Relaxed structures: I4/mcm CuAl2(101) on Fd-3m MgAl2O4(110)

4 cells of CuAl2(101) on 2 of MgAl2O4(110), with [13-1] along [1-1-2]; the film is strained by +4.3% and −4.1% in the plane and +0.5% along its normal. The learned potential PET-MAD placed the film on the substrate, for up to three pairs of terminations. DFT then relaxed up to 6 Å on each side of the interface, with the rest of the substrate held and the rest of the film rigid, and the same atoms of each slab alone.

The interface (112 Al, 28 Cu, 28 Mg and 112 O atoms), relaxed in r2SCAN+rVV10:
280
Lattice="5.7005 8.0617 0 -5.7005 8.0617 0 0 0 48" pbc="T T F"
O -2.004 4.549 7.425
O -2.004 12.611 7.425
O -2.772 9.26 7.63
O 2.929 9.26 7.63
Al -2.694 11.063 7.758
Al 3.006 11.063 7.758
Mg -2.751 5.984 8.623
Mg 2.95 5.984 8.623
O 1.476 2.97 8.688
Mg -0.223 4.125 8.677
O 1.476 11.032 8.688
Mg -0.223 12.187 8.677
O -4.298 7.169 8.833
O 1.402 7.169 8.833
O -1.323 7.204 8.941
O 4.378 7.204 8.941
Al -4.129 8.952 8.904
Al 1.571 8.952 8.904
Al -1.535 8.942 9.046
Al 4.166 8.942 9.046
O -1.491 2.736 9.089
O -1.491 10.797 9.089
O 0.066 0.906 9.964
O 0.067 8.968 9.964
Al 0.058 6.991 10.117
Al 0.058 15.053 10.117
O -2.92 9.212 10.247
O 2.781 9.212 10.247
O 0.004 5.119 10.345
O 0.004 13.181 10.345
O -2.838 4.902 10.372
O 2.862 4.902 10.372
Al -2.833 11.097 10.392
Al 2.868 11.097 10.392
Mg 0.008 1.99 11.628
Mg 0.008 10.051 11.628
O -1.561 3.13 11.738
O 1.563 3.14 11.686
Al 1.419 5.048 11.652
Al -1.414 5.063 11.666
O -4.442 6.924 11.657
O -1.244 6.942 11.677
O 1.259 6.923 11.657
O 4.456 6.942 11.677
Mg -2.851 7.974 11.732
Mg 2.849 7.974 11.732
O -1.561 11.191 11.738
O 1.563 11.202 11.686
Al -1.414 13.125 11.666
Al 1.419 13.11 11.652
O -2.85 4.93 12.94
O 2.85 4.93 12.94
O 0 5.147 12.94
O 0 13.209 12.94
Al 0 7.054 13.093
Al -2.85 11.085 13.093
Al 2.85 11.085 13.093
Al 0 15.116 13.093
O 0 0.899 13.246
O 0 8.961 13.246
O -2.85 9.178 13.246
O 2.85 9.178 13.246
O -1.578 2.915 14.518
O 1.578 2.915 14.518
Mg 0 4.031 14.518
Mg -2.85 6.046 14.518
Mg 2.85 6.046 14.518
O -4.429 7.162 14.518
O -1.272 7.162 14.518
O 1.272 7.162 14.518
O 4.429 7.162 14.518
Al -4.275 9.069 14.518
Al -1.425 9.069 14.518
Al 1.425 9.069 14.518
Al 4.275 9.069 14.518
O -1.578 10.976 14.518
O 1.578 10.976 14.518
Mg 0 12.093 14.518
O 0 0.899 15.79
O 0 8.961 15.79
O -2.85 9.178 15.79
O 2.85 9.178 15.79
Al 0 7.054 15.943
Al -2.85 11.085 15.943
Al 2.85 11.085 15.943
Al 0 15.116 15.943
O -2.85 4.93 16.097
O 2.85 4.93 16.097
O 0 5.147 16.097
O 0 13.209 16.097
Mg 0 2.015 17.369
O -1.578 3.131 17.369
O 1.578 3.131 17.369
Al -1.425 5.039 17.369
Al 1.425 5.039 17.369
O -4.429 6.946 17.369
O -1.272 6.946 17.369
O 1.272 6.946 17.369
O 4.429 6.946 17.369
Mg -2.85 8.062 17.369
Mg 2.85 8.062 17.369
Mg 0 10.077 17.369
O -1.578 11.193 17.369
O 1.578 11.193 17.369
Al -1.425 13.1 17.369
Al 1.425 13.1 17.369
O -2.85 4.93 18.64
O 2.85 4.93 18.64
O 0 5.147 18.64
O 0 13.209 18.64
Al 0 7.054 18.794
Al -2.85 11.085 18.794
Al 2.85 11.085 18.794
Al 0 15.116 18.794
O 0 0.899 18.947
O 0 8.961 18.947
O -2.85 9.178 18.947
O 2.85 9.178 18.947
O -1.578 2.915 20.219
O 1.578 2.915 20.219
Mg 0 4.031 20.219
Mg -2.85 6.046 20.219
Mg 2.85 6.046 20.219
O -4.429 7.162 20.219
O -1.272 7.162 20.219
O 1.272 7.162 20.219
O 4.429 7.162 20.219
Al -4.275 9.069 20.219
Al -1.425 9.069 20.219
Al 1.425 9.069 20.219
Al 4.275 9.069 20.219
O -1.578 10.976 20.219
O 1.578 10.976 20.219
Mg 0 12.093 20.219
O 0 0.899 21.491
O 0 8.961 21.491
O -2.85 9.178 21.491
O 2.85 9.178 21.491
Al 0 7.054 21.644
Al -2.85 11.085 21.644
Al 2.85 11.085 21.644
Al 0 15.116 21.644
O -2.85 4.93 21.797
O 2.85 4.93 21.797
O 0 5.147 21.797
O 0 13.209 21.797
Mg -2.849 8 23.031
Mg 2.847 7.991 23.01
O 1.564 11.211 23.034
Mg -0.004 2.035 23.064
O -1.579 3.147 23.056
O 1.578 3.143 23.057
Al 1.416 5.048 23.072
Al -1.427 5.05 23.078
O -4.453 6.943 23.071
O -1.258 6.932 23.062
O 1.251 6.93 23.063
O 4.449 6.936 23.068
Mg 0.002 10.079 23.083
O -1.566 11.208 23.059
Al -1.414 13.11 23.077
Al 1.417 13.113 23.082
O 2.854 4.93 24.343
O -2.862 4.934 24.356
O -0.004 5.106 24.389
Al -2.832 11.129 24.444
Al 2.823 11.12 24.424
O -0.004 13.176 24.42
O -2.844 9.248 24.517
O 2.844 9.228 24.487
Al -0.023 6.996 24.596
Al -0.002 15.067 24.598
O -0.026 8.997 24.715
O -0.008 1.038 24.75
Al -4.182 9.022 25.731
Al 1.502 8.98 25.747
Al 4.154 9.019 25.743
O -1.374 7.21 25.81
O 1.324 7.221 25.803
O -4.369 7.266 25.804
O 4.364 7.266 25.797
Al -1.519 8.982 25.773
O 1.505 10.875 25.802
O -1.615 2.905 25.912
O 1.586 2.904 25.901
Mg 2.858 6.123 25.892
O -1.554 10.908 25.945
Mg -0.02 4.019 26.029
Mg -2.895 6.065 26.001
Mg 0.023 12.11 26.118
O -2.875 9.09 27.103
O 2.855 9.168 27.076
Al 2.727 11.024 27.175
Al -2.864 11.184 27.236
O 3.116 4.916 27.383
O 2.354 12.781 27.362
Al -3.176 8.594 28.817
Al -0.383 4.462 28.904
Al 3.329 5.839 28.888
Cu 2.814 8.435 29.009
Al 0.43 10.051 28.953
Al -3.48 4.99 29.14
Cu -1.508 6.636 29.145
Cu 1.288 2.65 29.214
Cu -0.182 12.44 29.259
Al 0.85 7.008 29.503
Al -0.494 0.926 29.629
Al -2.063 10.919 29.9
Al 3.065 10.709 30.387
Al 0.186 14.576 30.47
Al -1.131 8.541 30.722
Al 1.591 4.673 30.8
Cu -3.131 6.983 30.842
Cu 1.334 8.985 31.02
Cu -0.219 3.002 31.05
Cu -1.642 13.025 31.082
Al -1.181 5.395 31.335
Al 3.268 7.427 31.287
Al -3.941 9.467 31.426
Al 0.406 11.365 31.417
Al 0.695 7.001 32.516
Al 2.096 13.101 32.527
Al 4.957 9.077 32.562
Al -2.126 11.067 32.651
Cu -1.699 3.424 32.846
Cu -4.49 7.432 32.815
Cu 2.647 5.422 32.929
Cu -0.195 9.405 32.904
Al -2.073 7.761 33.224
Al 2.226 9.801 33.233
Al -0.606 13.825 33.237
Al 0.749 3.748 33.295
Al -1.208 5.45 34.397
Al 3.067 7.465 34.397
Al -4.059 9.481 34.397
Al 0.217 11.496 34.397
Cu 1.232 5.788 34.77
Cu 5.507 7.803 34.77
Cu -1.618 9.819 34.77
Cu 2.657 11.834 34.77
Al -1.079 2.166 35.089
Al -3.929 6.197 35.089
Al 0.346 8.212 35.089
Al -2.504 12.243 35.089
Al 0.661 3.842 36.318
Al -2.189 7.873 36.318
Al 2.086 9.888 36.318
Al -0.764 13.919 36.318
Cu -0.221 6.255 36.611
Cu 4.055 8.27 36.611
Cu -3.071 10.286 36.611
Cu 1.204 12.301 36.611
Al -2.061 4.614 37.029
Al 2.214 6.63 37.029
Al -4.911 8.645 37.029
Al -0.636 10.661 37.029
Al -1.199 2.264 38.077
Al -4.049 6.295 38.077
Al 0.226 8.31 38.077
Al -2.624 12.341 38.077
Cu 1.21 2.66 38.506
Cu -1.641 6.69 38.506
Cu 2.635 8.706 38.506
Cu -0.215 12.737 38.506
Al 0.282 5.08 38.853
Al 4.557 7.095 38.853
Al -2.569 9.111 38.853
Al 1.707 11.126 38.853
Al -2.247 4.789 40.099
Al 2.028 6.805 40.099
Al -5.097 8.82 40.099
Al -0.822 10.835 40.099
Cu -0.301 3.131 40.395
Cu -3.151 7.162 40.395
Cu 1.124 9.177 40.395
Cu -1.726 13.208 40.395
Al 2.011 3.847 40.63
Al -0.839 7.878 40.63
Al 3.436 9.893 40.63
Al 0.586 13.924 40.63

The strained slab of I4/mcm CuAl2(101) alone (56 Al and 28 Cu atoms), relaxed in r2SCAN+rVV10:
84
Lattice="5.7005 8.0617 0 -5.7005 8.0617 0 0 0 25.6" pbc="T T F"
Al -0.46 4.514 6.893
Al 3.814 6.529 6.894
Al -3.311 8.545 6.893
Al 0.965 10.56 6.893
Cu 1.243 2.657 7.167
Cu -1.607 6.688 7.167
Cu 2.668 8.703 7.167
Cu -0.182 12.734 7.167
Al -0.601 0.992 7.572
Al -3.451 5.023 7.572
Al 0.824 7.039 7.572
Al -2.026 11.07 7.572
Al 1.662 4.69 8.673
Al -1.188 8.721 8.673
Al 3.087 10.736 8.673
Al 0.237 14.767 8.673
Cu -0.212 3.059 9.061
Cu -3.062 7.09 9.061
Cu 1.213 9.106 9.062
Cu -1.637 13.136 9.062
Al -1.103 5.483 9.398
Al 3.172 7.499 9.398
Al -3.954 9.514 9.398
Al 0.322 11.529 9.398
Al -0.755 1.076 10.59
Al -3.606 5.107 10.59
Al 0.67 7.123 10.59
Al -2.18 11.153 10.59
Cu -1.666 3.49 10.931
Cu 2.61 5.506 10.931
Cu -4.516 7.521 10.931
Cu -0.241 9.536 10.931
Al 0.768 3.844 11.287
Al -2.082 7.874 11.287
Al 2.193 9.89 11.287
Al -0.657 13.921 11.287
Al -1.235 5.552 12.436
Al 3.041 7.567 12.436
Al -4.085 9.583 12.436
Al 0.19 11.598 12.436
Cu 1.205 5.89 12.809
Cu 5.481 7.905 12.809
Cu -1.645 9.921 12.809
Cu 2.63 11.936 12.809
Al -1.105 2.268 13.128
Al -3.955 6.299 13.128
Al 0.32 8.314 13.128
Al -2.53 12.345 13.128
Al 0.634 3.944 14.358
Al -2.216 7.975 14.358
Al 2.059 9.99 14.358
Al -0.791 14.021 14.358
Cu -0.247 6.357 14.65
Cu 4.028 8.372 14.65
Cu -3.098 10.388 14.65
Cu 1.178 12.403 14.65
Al -2.088 4.716 15.068
Al 2.188 6.732 15.068
Al -4.938 8.747 15.068
Al -0.663 10.763 15.068
Al -1.226 2.366 16.116
Al 3.05 4.381 16.116
Al -4.076 6.397 16.116
Al 0.2 8.412 16.116
Cu 1.183 2.762 16.546
Cu -1.667 6.792 16.546
Cu 2.608 8.808 16.546
Cu -0.242 12.839 16.546
Al 0.255 5.182 16.892
Al 4.53 7.197 16.892
Al -2.595 9.213 16.892
Al 1.68 11.228 16.892
Al 0.577 0.86 18.138
Al -2.274 4.891 18.138
Al 2.002 6.907 18.138
Al -0.849 10.937 18.138
Cu -0.328 3.233 18.435
Cu -3.178 7.263 18.435
Cu 1.097 9.279 18.435
Cu -1.753 13.31 18.435
Al 1.985 3.949 18.669
Al -0.865 7.98 18.669
Al 3.41 9.995 18.669
Al 0.56 14.026 18.669
